Relaxed point defects in Ag2HgGeSe2S2 (C2)

Each is one defect in a periodic cell, named by the atoms that it adds and removes. Nearby atoms may have rearranged, and its site needn't be the most stable one. Unless it was free, the lattice is the bulk crystal's, which may come from another functional.

V in place of one Ge atom (Ag12Ge5Hg6S12Se12V, charge +1), loosely relaxed in r2SCAN+rVV10:
48
Lattice="3.9668 -8.5301 5.2392 3.9668 8.5301 5.2392 -5.0442 0 10.3666" pbc="T T T"
S 0.501 -1.305 1.876
Ag 1.556 -2.58 3.7
Ag 1.549 3.16 3.678
Se -0.36 1.294 4.279
Hg 3.971 5.383 5.247
Se 1.882 -1.598 6.117
Se 1.824 4.113 6.114
Ag -0.038 0.239 6.649
S 4.342 -4.181 7.096
S -2 -1.322 7.061
S 4.455 1.507 7.126
V 2.699 -2.972 7.829
Ge 2.699 2.688 7.831
Ge 2.704 8.375 7.832
S 0.952 1.492 8.529
S 1.07 -4.19 8.564
Ag -0.944 -2.728 8.805
Ag -0.935 3.113 8.858
Ag 5.437 0.22 8.982
Se 3.507 -1.604 9.545
Se -2.887 1.263 9.46
Se 3.578 4.122 9.538
Hg 1.441 5.376 10.446
Hg 1.491 -6.13 10.545
Hg 1.389 -0.253 10.499
Se -0.699 -1.673 11.25
Se -0.698 4.078 11.286
Se 5.77 1.266 11.365
Ag -2.564 0.206 11.838
Ag 3.866 -2.577 11.961
Ag 3.899 3.153 11.96
S 1.946 -4.168 12.279
S 1.968 1.542 12.328
Ge 0.181 -3.022 13.02
Ge 0.179 2.688 13.02
Ge 0.179 8.35 13.017
S -1.6 1.521 13.693
S -1.576 -4.177 13.759
S 4.916 -1.313 13.791
Ag 2.951 0.217 14.161
Se 1.059 4.083 14.749
Se 1.061 -1.648 14.772
Hg -1.113 -6.129 15.516
Hg -1.038 -0.26 15.552
Se 3.259 1.249 16.556
Ag 1.314 -2.718 17.206
Ag 1.327 3.099 17.173
S 2.367 -1.331 18.971

V in place of one Ge atom (Ag12Ge5Hg6S12Se12V, charge -1, atomic moments summing to 1.8 μB), loosely relaxed in r2SCAN+rVV10:
48
Lattice="3.9668 -8.5301 5.2392 3.9668 8.5301 5.2392 -5.0442 0 10.3666" pbc="T T T"
S 0.475 -1.325 1.855
Ag 1.592 -2.562 3.668
Ag 1.537 3.083 3.723
Se -0.421 1.282 4.313
Hg 3.869 -0.378 5.213
Hg 3.9 5.375 5.229
Se 1.756 -1.604 6.075
Se 1.784 4.092 6.139
Ag -0.058 0.266 6.693
S 4.534 -4.184 7.113
S -2.009 -1.32 7.075
S 4.437 1.503 7.088
V 2.697 -3.034 7.825
Ge 2.702 2.675 7.832
Ge 2.703 8.394 7.831
S 0.88 -4.198 8.559
S 0.969 1.498 8.57
Ag -0.965 3.062 8.835
Ag -1.047 -2.655 8.915
Ag 5.464 0.265 8.96
Se -2.883 1.226 9.482
Se 3.624 4.101 9.516
Se 3.637 -1.599 9.571
Hg 1.338 -5.978 10.329
Hg 1.513 5.376 10.449
Hg 1.54 -0.372 10.465
Se -0.673 -1.585 11.296
Se 5.837 1.277 11.343
Se -0.646 4.081 11.258
Ag -2.601 0.211 11.901
Ag 3.889 3.089 11.928
Ag 3.836 -2.559 11.974
S 1.928 -4.177 12.29
S 1.94 1.522 12.303
Ge 0.181 -3.009 13.015
Ge 0.181 2.688 13.015
Ge 0.179 8.357 13.016
S -1.556 -4.188 13.738
S -1.57 1.51 13.722
S 4.936 -1.331 13.803
Ag 2.974 0.213 14.116
Se 1.035 -1.577 14.728
Se 1.01 4.083 14.769
Hg -0.955 -5.973 15.727
Se 3.25 1.216 16.539
Ag 1.421 -2.646 17.109
Ag 1.343 3.05 17.19
S 2.373 -1.323 18.959

V in place of one Ge atom (Ag12Ge5Hg6S12Se12V, atomic moments summing to 0.9 μB), loosely relaxed in r2SCAN+rVV10:
48
Lattice="3.9668 -8.5301 5.2392 3.9668 8.5301 5.2392 -5.0442 0 10.3666" pbc="T T T"
S 0.496 -1.308 1.862
Ag 1.575 -2.588 3.663
Ag 1.548 3.124 3.687
Se -0.367 1.275 4.292
Hg 3.926 -0.32 5.194
Hg 3.949 5.382 5.249
Se 1.831 -1.613 6.082
Se 1.816 4.095 6.119
Ag -0.041 0.246 6.672
S 4.41 -4.201 7.088
S -2.001 -1.317 7.065
S 4.451 1.497 7.112
V 2.697 -2.988 7.819
Ge 2.704 2.676 7.829
Ge 2.707 8.388 7.828
S 0.961 1.49 8.543
S 1.017 -4.225 8.576
Ag -0.965 -2.73 8.807
Ag -0.948 3.079 8.875
Ag 5.454 0.223 8.964
Se -2.897 1.252 9.474
Se 3.598 4.107 9.528
Se 3.573 -1.63 9.565
Hg 1.439 -6.042 10.432
Hg 1.476 5.38 10.437
Hg 1.487 -0.322 10.471
Se -0.672 -1.653 11.238
Se 5.789 1.258 11.348
Se -0.67 4.095 11.28
Ag -2.543 0.185 11.852
Ag 3.859 -2.595 11.989
Ag 3.898 3.124 11.952
S 1.943 -4.181 12.306
S 1.956 1.533 12.31
Ge 0.185 -3.011 13.013
Ge 0.184 2.691 13.013
Ge 0.184 8.361 13.014
S -1.563 -4.185 13.731
S -1.582 1.517 13.695
S 4.929 -1.318 13.796
Ag 2.947 0.206 14.137
Se 1.044 -1.623 14.764
Se 1.04 4.084 14.755
Hg -1.048 -6.038 15.631
Se 3.271 1.237 16.537
Ag 1.338 -2.692 17.188
Ag 1.342 3.062 17.167
S 2.382 -1.327 18.964
